Relaxed structures: amorphous Co58Ni24B18

A learned potential made each cell by melting and quenching, and DFT then relaxed it at 0 K.

A cell of the glass, with its volume free (18 B, 58 Co and 24 Ni atoms), relaxed in r2SCAN:
100
Lattice="9.9546 0 0 0 9.9546 0 0 0 9.9546" pbc="T T T"
Co 8.071 2.596 0.072
Co 7.747 0.085 0.164
Co 0.366 3.092 0.347
B 6.596 4.152 0.593
Ni 5.642 8.93 0.575
B 4.316 7.424 0.666
Co 4.859 5.502 0.775
Ni 9.855 8.843 0.768
B 1.362 7.442 0.855
Ni 3.076 8.968 0.916
Co 8.729 4.963 1.035
Co 7.86 7.542 1.059
Ni 1.302 0.702 1.313
Co 6.144 1.464 1.258
Ni 1.128 5.413 1.252
Co 3.04 4.163 1.381
Ni 3.558 1.713 1.657
B 1.68 2.557 1.843
Co 8.89 1.373 1.984
Co 2.991 6.82 2.137
Co 6.756 5.558 2.21
B 1.527 8.599 2.178
Co 7.563 3.307 2.316
Co 5.179 3.458 2.384
Co 5.52 7.479 2.377
Ni 9.813 7.027 2.481
Ni 7.489 9.394 2.511
Ni 0.14 3.714 2.626
Co 4.953 9.878 2.659
B 7.681 7.328 3.08
Ni 9.913 9.401 3.071
Co 2.623 0.044 3.375
B 4.341 1.82 3.419
Co 2.682 3.176 3.516
Co 0.745 1.64 3.627
Co 1.791 5.365 3.577
Co 4.344 5.406 3.573
Co 6.482 1.577 3.764
Co 8.582 5.374 3.769
Co 4.054 8.06 4.023
Ni 1.557 7.825 4.066
Co 8.54 2.795 4.326
Co 6.528 4.221 4.344
Ni 6.345 6.603 4.504
Co 6.378 8.976 4.517
Co 8.507 0.511 4.561
Co 8.833 7.911 4.78
Co 4.621 0.575 4.937
Co 0.685 3.748 4.914
Co 4.588 3.101 4.989
Co 0.958 9.836 5.194
Co 0.352 6.036 5.299
Co 2.545 1.728 5.477
Ni 2.832 6.481 5.476
B 4.604 5.173 5.635
B 7.913 6.16 5.621
Ni 0.111 1.865 6.018
Co 3.014 9.075 5.988
Co 2.635 4.127 6.144
Co 8.373 4.284 6.142
Co 6.607 2.764 6.196
Co 6.893 0.586 6.292
Ni 4.89 7.516 6.255
B 5.233 9.373 6.44
Co 0.814 7.948 6.559
Co 7.259 7.998 6.583
B 0.252 4.477 6.733
Ni 6.289 5.52 6.768
Ni 9.191 9.738 6.754
Co 4.395 1.17 7.203
Ni 8.939 6.429 7.289
Co 4.735 3.55 7.362
Ni 3.895 5.8 7.445
B 2.649 7.412 7.401
Co 1.791 0.647 7.51
Co 8.57 2.27 7.647
B 2.95 2.531 7.621
Co 1.398 5.793 7.632
Ni 1.068 3.115 7.881
B 7.921 0.403 8.117
Co 6.114 9.325 8.212
Co 3.707 8.876 8.309
Ni 6.88 3.876 8.422
Ni 6.383 1.642 8.559
Co 9.173 4.478 8.587
Co 8.686 8.434 8.617
B 5.285 5.068 8.757
Ni 1.351 8.455 8.814
Co 3.056 4.288 8.942
Co 5.176 7.107 8.871
Co 9.93 0.824 9.131
B 1.123 4.751 9.348
B 6.905 7.916 9.298
B 2.265 0.156 9.447
Co 7.266 5.949 9.369
Co 4.404 0.764 9.576
Ni 2.386 2.1 9.585
Co 2.741 6.587 9.595
Co 9.833 6.599 9.597
Co 4.935 3.115 9.861

A cell of the glass, with its volume free (18 B, 58 Co and 24 Ni atoms), relaxed in r2SCAN:
100
Lattice="9.9538 0 0 0 9.9538 0 0 0 9.9538" pbc="T T T"
Ni 4.087 2.56 0.527
B 7.783 5.599 0.467
B 1.265 5.91 0.478
Co 1.866 3.903 0.631
Co 1.946 8.017 0.64
Co 3.792 9.875 0.568
Co 9.872 0.424 0.742
Co 8.387 2.492 0.819
Co 9.537 6.991 0.778
B 7.723 0.388 0.937
B 0.538 2.396 0.938
B 7.516 7.337 0.884
Co 6.433 4.012 1.079
Co 9.513 4.537 1.098
Ni 5.679 6.354 1.126
Co 3.188 6.008 1.179
Co 6.09 8.815 1.166
Ni 6.088 1.415 1.446
B 4.471 4.455 1.511
B 1.887 9.807 1.648
B 4.044 7.766 1.821
B 0.492 8.54 1.939
Co 2.393 1.801 2.14
Co 8.455 8.74 2.125
Ni 7.907 6.025 2.519
Co 1.052 6.109 2.565
Co 2.721 4.181 2.695
Co 4.329 9.631 2.719
Co 8.309 1.268 2.762
Ni 0.278 2.835 2.815
Co 4.692 2.82 2.852
Co 7.683 3.576 2.995
B 9.533 4.62 3.129
Co 2.234 8.311 3.091
Ni 0.544 0.275 3.2
Ni 5.667 5.077 3.216
Co 5.617 7.569 3.254
Ni 6.586 9.743 3.326
B 6.424 1.854 3.379
Ni 3.561 6.341 3.463
Co 0.021 8.026 3.992
B 8.559 9.607 3.992
Co 2.768 0.524 4.132
B 3.041 2.602 4.067
Ni 7.662 7.705 4.421
Co 9.348 5.897 4.543
B 9.369 1.227 4.637
Co 1.4 4.444 4.605
Co 4.9 1.106 4.651
Ni 3.948 4.326 4.721
Ni 6.06 3.193 4.838
Co 3.802 8.377 4.839
Ni 9.055 3.356 4.916
Ni 1.222 2.006 4.981
Co 1.772 6.718 4.973
Ni 7.423 1.198 5.131
Co 7.206 5.232 5.18
Ni 5.073 6.404 5.347
Co 5.943 9.044 5.474
Co 1.399 9.255 5.664
Co 8.987 9.417 5.892
Co 3.488 2.586 6.209
Co 3.506 0.176 6.371
Co 9.836 7.296 6.355
Co 9.351 1.702 6.718
Co 9.204 5.027 6.697
Co 2.974 5.061 6.737
Co 7.013 7.136 6.703
Co 0.974 3.569 6.764
Co 5.37 4.383 6.834
Co 5.685 1.5 6.874
Ni 7.492 3.095 6.866
Co 2.707 7.592 6.877
B 1.183 5.96 7.118
Ni 1.716 1.316 7.333
B 7.319 5.068 7.277
Ni 7.231 9.583 7.405
Co 4.901 8.835 7.542
Co 4.676 6.513 7.694
B 8.682 8.267 7.686
B 4.419 3.129 8.03
Co 0.02 9.866 8.139
Co 3.952 1.213 8.451
Ni 2.529 3.282 8.471
Co 2.418 9.186 8.515
Co 8.468 6.444 8.551
Co 0.595 7.591 8.641
Co 8.043 1.367 8.794
Co 0.521 4.953 8.772
Co 2.55 6.245 8.815
Ni 0.193 2.513 8.933
Ni 6.363 5.361 8.942
Ni 6.087 2.788 8.996
Co 8.268 4.012 8.964
Co 6.419 7.742 8.956
Co 5.942 0.261 9.262
Ni 4.266 4.684 9.401
Co 8.309 8.871 9.614
Co 4.206 7.746 9.696
Co 1.984 1.214 9.817

A cell of the glass, with its volume free (18 B, 58 Co and 24 Ni atoms), relaxed in r2SCAN:
100
Lattice="9.9759 0 0 0 9.9759 0 0 0 9.9759" pbc="T T T"
Co 1.14 3.289 0.009
Co 1.629 9.168 0.18
B 5.633 3.039 0.341
Ni 5.009 1.057 0.358
Ni 9.872 1.285 0.355
Co 7.33 0.862 0.491
Co 2.668 7.109 0.706
Ni 9.048 9.072 0.8
Co 9.132 6.638 0.91
Co 6.729 7.437 0.946
Ni 2.651 1.173 1.013
Co 3.686 4.872 0.957
Co 4.455 8.865 1.096
Co 6.082 4.825 1.239
Ni 8.87 4.357 1.439
B 8.724 2.415 1.454
B 2.561 3.224 1.452
Co 1.254 5.292 1.554
Co 0.762 7.738 1.935
Co 4.455 2.771 1.98
B 7.587 5.903 1.996
Ni 6.88 2.69 2.069
Co 4.664 6.646 2.07
Co 0.721 2.691 2.21
B 2.664 8.87 2.155
Ni 0.86 0.084 2.351
Ni 5.824 0.505 2.516
B 6.208 8.581 2.491
B 3.802 0.359 2.558
Co 8.566 0.781 2.641
B 4.92 4.686 2.865
Ni 8.282 8.325 2.889
Co 2.905 4.334 3.192
Ni 2.571 6.943 3.169
Co 2.652 1.936 3.317
Co 9.171 6.035 3.284
Ni 6.958 4.61 3.505
Co 4.488 8.512 3.532
Ni 8.9 3.206 3.626
Co 6.476 6.901 3.573
B 1.325 3.362 4.117
Ni 2.437 9.579 4.113
Co 7.026 1.664 4.198
Co 0.355 1.451 4.305
Ni 5.029 3.325 4.325
Ni 0.49 7.942 4.261
Co 1.196 5.414 4.421
Ni 4.479 0.933 4.614
Co 4.314 5.856 4.555
Co 6.539 9.28 4.578
Co 8.838 9.737 4.936
Co 8.14 7.373 5.197
B 6.961 3.608 5.311
Ni 8.658 4.865 5.314
B 0.904 9.62 5.288
B 4.014 9.126 5.383
Co 2.247 1.885 5.578
B 9.929 6.483 5.555
Co 2.679 7.411 5.579
Co 2.927 4.189 5.703
Co 6.465 5.619 5.688
Co 5.311 7.682 5.784
Co 8.51 2.306 5.919
Co 0.488 3.524 5.903
B 7.38 0.523 6.059
Co 6.039 1.958 6.198
Co 5.197 3.977 6.613
Co 2.568 9.745 6.597
Co 0.308 0.934 6.695
Co 0.431 8.187 6.72
Co 5.168 9.88 6.909
Co 1.345 5.832 6.973
Ni 7.561 8.817 7.045
Ni 4.066 6.022 7.126
Co 3.77 1.944 7.235
Co 8.784 6.226 7.289
Co 7.529 4.045 7.478
Co 1.764 3.434 7.736
B 3.634 4.114 7.799
Ni 6.39 6.682 7.772
B 4.758 7.953 7.78
Co 7.712 1.186 7.956
Co 9.567 2.614 8.208
Co 2.721 7.649 8.152
B 1.515 9.197 8.157
Ni 5.743 2.284 8.472
Co 1.771 1.256 8.633
Ni 9.659 9.681 8.565
Co 3.652 9.765 8.798
Co 5.324 4.656 8.915
Co 9.807 4.941 9.022
Co 2.45 5.343 9.033
Co 8.235 7.631 9.001
Co 0.602 7.225 9.057
Ni 5.959 8.988 9.084
B 7.809 9.529 9.118
Co 3.563 2.903 9.505
Co 7.566 5.484 9.503
Co 4.732 6.854 9.559
Ni 7.667 3.101 9.735

A cell of the glass, with its volume free (18 B, 58 Co and 24 Ni atoms), relaxed in r2SCAN:
100
Lattice="9.9649 0 0 0 9.9649 0 0 0 9.9649" pbc="T T T"
Ni 7.012 1.715 0.025
B 3.149 2.263 0.107
B 6.462 8.185 0.057
Ni 1.079 1.598 0.414
Co 4.909 3.506 0.545
Co 7.213 4.341 0.494
Co 9.014 2.957 0.705
Co 2.234 7.925 0.72
Co 3.874 5.832 0.76
Co 6.154 6.348 0.799
Co 8.275 7.102 0.944
Ni 4.569 8.394 0.939
B 0.446 6.935 1.025
B 1.777 9.778 1.133
Ni 0.015 8.896 1.184
Ni 4.95 1.122 1.274
Co 2.39 3.817 1.255
Co 0.13 4.901 1.351
Ni 8.678 0.86 1.643
Co 6.587 9.486 1.755
Co 2.689 1.382 2.142
Ni 6.926 2.528 2.224
B 0.688 0.626 2.262
B 3.449 7.442 2.334
Co 1.851 6.185 2.416
Co 0.464 2.673 2.586
Co 4.529 2.879 2.697
Co 6.034 4.722 2.666
Co 8.375 4.34 2.781
B 7.435 6.233 2.816
Co 5.437 7.15 2.84
Co 9.563 6.944 2.932
Ni 1.817 8.69 3.013
Co 4.165 9.501 3.013
Co 3.815 5.183 3.062
B 7.627 0.212 3.298
Co 9.479 9.545 3.542
Co 2.455 3.333 3.633
Ni 7.495 8.083 3.626
Co 5.907 1.16 3.823
Ni 8.604 1.898 3.945
Ni 0.514 4.755 3.879
Co 1.401 0.933 4.187
Co 3.653 1.493 4.438
Ni 3.525 7.104 4.365
Co 7.021 3.715 4.704
Ni 8.435 5.809 4.74
Co 5.5 8.847 4.739
Co 4.702 3.785 4.798
B 9.071 3.777 4.835
Co 1.111 6.867 4.84
Co 5.809 5.978 4.863
B 1.003 9.034 4.892
Co 2.396 4.928 5.316
Co 9.212 8.188 5.3
Ni 2.93 9.261 5.318
Co 7.58 0.056 5.411
Ni 0.954 2.817 5.455
B 6.687 1.917 5.589
Co 7.166 7.446 6.036
Co 5.053 0.875 6.231
B 2.57 1.074 6.175
B 2.668 6.986 6.228
Co 8.52 2.377 6.275
Co 0.35 0.582 6.389
Ni 3.401 2.883 6.49
Co 4.477 7.792 6.519
Co 9.75 4.484 6.693
Co 4.189 5.361 6.702
Co 7.405 5.104 6.845
Ni 1.137 8.268 6.821
Co 5.841 3.292 6.887
Ni 9.292 6.663 7.016
B 1.708 3.75 7.183
B 5.882 6.44 7.231
B 0.243 2.552 7.379
Co 6.304 9.004 7.365
Co 1.664 5.773 7.491
Co 8.75 9.095 7.489
Co 3.532 9.779 7.631
Co 6.964 1.22 7.685
Ni 2.006 1.762 8.056
Co 8.169 3.384 8.376
Ni 2.702 7.729 8.446
Co 7.42 7.075 8.54
Co 4.596 1.925 8.553
Co 9.268 1.316 8.718
Ni 5.521 5.059 8.707
B 3.522 5.942 8.674
Co 3.152 3.994 8.753
Co 5 7.412 8.798
B 6.197 3.178 8.91
Ni 1.054 9.612 8.864
Ni 0.695 3.65 9.027
Co 0.062 7.535 9.06
Co 9.017 5.4 9.193
Ni 5.567 9.838 9.315
Co 8.047 9.364 9.687
Co 1.68 5.769 9.794
Co 3.236 0.232 9.867
